Relaxed surfaces of AgBiSe2 (R-3m)

Miller indices refer to the conventional cell with roughly a = 4.2 Å, c = 19.7 Å. A slab's termination, or an adsorbate's site, needn't be the most stable one. Unless it was free, the lattice is the bulk crystal's, which may come from another functional.

A (10-14) slab (5 Ag, 5 Bi and 10 Se atoms), relaxed in r2SCAN+rVV10:
20
Lattice="4.1515 0 0 0 8.1051 0 0 0 26.1606" pbc="T T F"
Bi 2.076 1.854 7.297
Se 0 4.132 7.263
Ag 2.076 5.985 7.386
Se 0 7.974 7.384
Se 2.076 1.934 10.029
Bi 0 4.075 10.083
Se 2.076 6.114 10.183
Ag 0 8.059 10.172
Se 0 0.21 12.96
Ag 2.076 2.126 13.08
Bi 2.076 6.179 13.08
Se 0 4.043 13.2
Ag 0 4.299 15.988
Se 2.076 6.244 15.978
Bi 0 0.178 16.077
Se 2.076 2.319 16.131
Se 0 4.384 18.777
Ag 2.076 6.373 18.775
Se 0 0.121 18.898
Bi 2.076 2.399 18.864

A (01-15) slab (12 Ag, 12 Bi and 24 Se atoms), relaxed in r2SCAN+rVV10 with the first 22 atoms held:
48
Lattice="8.3031 0 0 2.0758 8.8668 0 0 0 30.3603" pbc="T T F"
Se 4.152 5.255 11.927
Se 8.303 5.255 11.927
Bi 4.152 2.366 12.53
Bi 8.303 2.366 12.53
Se 2.076 8.344 13.133
Se 6.227 8.344 13.133
Ag 2.076 5.585 13.855
Ag 6.227 5.585 13.855
Se 2.076 2.826 14.577
Se 6.227 2.826 14.577
Bi 4.152 8.803 15.18
Bi 8.303 8.803 15.18
Se 4.152 5.914 15.783
Se 8.303 5.914 15.783
Ag 4.152 3.155 16.505
Ag 8.303 3.155 16.505
Se 4.152 0.396 17.227
Se 8.303 0.396 17.227
Bi 2.076 6.374 17.83
Bi 6.227 6.374 17.83
Se 2.076 3.484 18.433
Se 6.227 3.484 18.433
Bi 8.252 6.845 7.223
Se 8.259 4.22 7.803
Se 4.176 3.859 7.917
Se 2.405 7.209 8.27
Ag 4.185 1.387 8.635
Se 6.571 7.729 9.151
Bi 2.178 4.668 9.686
Ag 8.26 0.302 9.781
Bi 6.187 4.662 9.778
Se 2.07 1.764 10.519
Se 6.294 1.92 10.489
Ag 4.236 7.874 11.176
Ag 8.275 7.879 11.273
Ag 2.104 0.861 19.087
Ag 6.143 0.866 19.184
Se 8.309 6.976 19.841
Se 4.085 6.82 19.872
Bi 4.192 4.078 20.583
Ag 2.119 8.438 20.579
Bi 8.201 4.072 20.674
Se 3.808 1.011 21.209
Ag 6.194 7.353 21.725
Se 7.974 1.531 22.09
Se 6.202 4.881 22.443
Se 2.12 4.52 22.557
Bi 2.126 1.895 23.138

A (0001) slab (4 Ag, 4 Bi and 8 Se atoms), relaxed in r2SCAN+rVV10:
16
Lattice="4.1515 0 0 0 7.1907 0 0 0 27.531" pbc="T T F"
Ag 0 7.106 8.136
Se 0 2.416 8.728
Se 2.076 5.618 8.659
Bi 2.076 1.254 10.351
Bi 0 4.784 10.588
Se 2.076 3.443 12.226
Se 0 7.117 12.186
Ag 2.076 6.064 13.709
Ag 0 2.325 13.822
Se 2.076 1.272 15.345
Se 0 4.946 15.305
Bi 2.076 3.605 16.943
Bi 0 7.135 17.18
Se 2.076 5.974 18.803
Se 0 2.771 18.872
Ag 2.076 1.283 19.395

A (10-17) slab (14 Ag, 14 Bi and 28 Se atoms), relaxed in r2SCAN+rVV10 with the first 26 atoms held:
56
Lattice="8.3031 0 0 -2.0758 10.6344 0 0 0 29.9269" pbc="T T F"
Ag 0 5.672 11.649
Ag 4.152 5.672 11.649
Se 2.076 3.777 12.132
Se 6.227 3.777 12.132
Bi 0 1.773 12.754
Bi 4.152 1.773 12.754
Se 0 10.404 13.376
Se 4.152 10.404 13.376
Ag 2.076 8.509 13.859
Ag 6.227 8.509 13.859
Se 0 6.613 14.342
Se 4.152 6.613 14.342
Bi 2.076 4.61 14.963
Bi 6.227 4.61 14.963
Se 0 2.606 15.585
Se 4.152 2.606 15.585
Ag 2.076 0.711 16.068
Ag 6.227 0.711 16.068
Se 2.076 9.45 16.551
Se 6.227 9.45 16.551
Bi 0 7.446 17.173
Bi 4.152 7.446 17.173
Se 2.076 5.442 17.795
Se 6.227 5.442 17.795
Ag 0 3.547 18.278
Ag 4.152 3.547 18.278
Se 0.053 8.741 7.694
Se 4.051 8.782 7.689
Ag 6.215 10.207 7.833
Bi 2.094 6.65 8.438
Bi 6.26 6.819 8.382
Se -0.015 4.845 9.012
Se 4.136 4.785 9.037
Ag 2.096 2.999 9.459
Ag 6.207 3 9.476
Se 0.012 1.245 9.831
Se 4.157 1.076 9.903
Bi 0.036 9.684 10.401
Bi 4.099 9.691 10.369
Se 6.235 7.626 11.018
Se 2.08 7.673 11.036
Se 6.224 1.547 18.891
Se 2.068 1.593 18.909
Bi 6.191 10.169 19.526
Bi 2.128 10.162 19.558
Se 4.146 8.143 20.024
Se -0.012 7.974 20.096
Ag 2.096 6.219 20.451
Ag 6.207 6.22 20.468
Se 0.015 4.374 20.914
Se 4.167 4.434 20.89
Bi 2.043 2.4 21.545
Bi 6.209 2.57 21.489
Ag 0.012 9.647 22.094
Se 4.252 0.437 22.238
Se -0.053 0.478 22.233
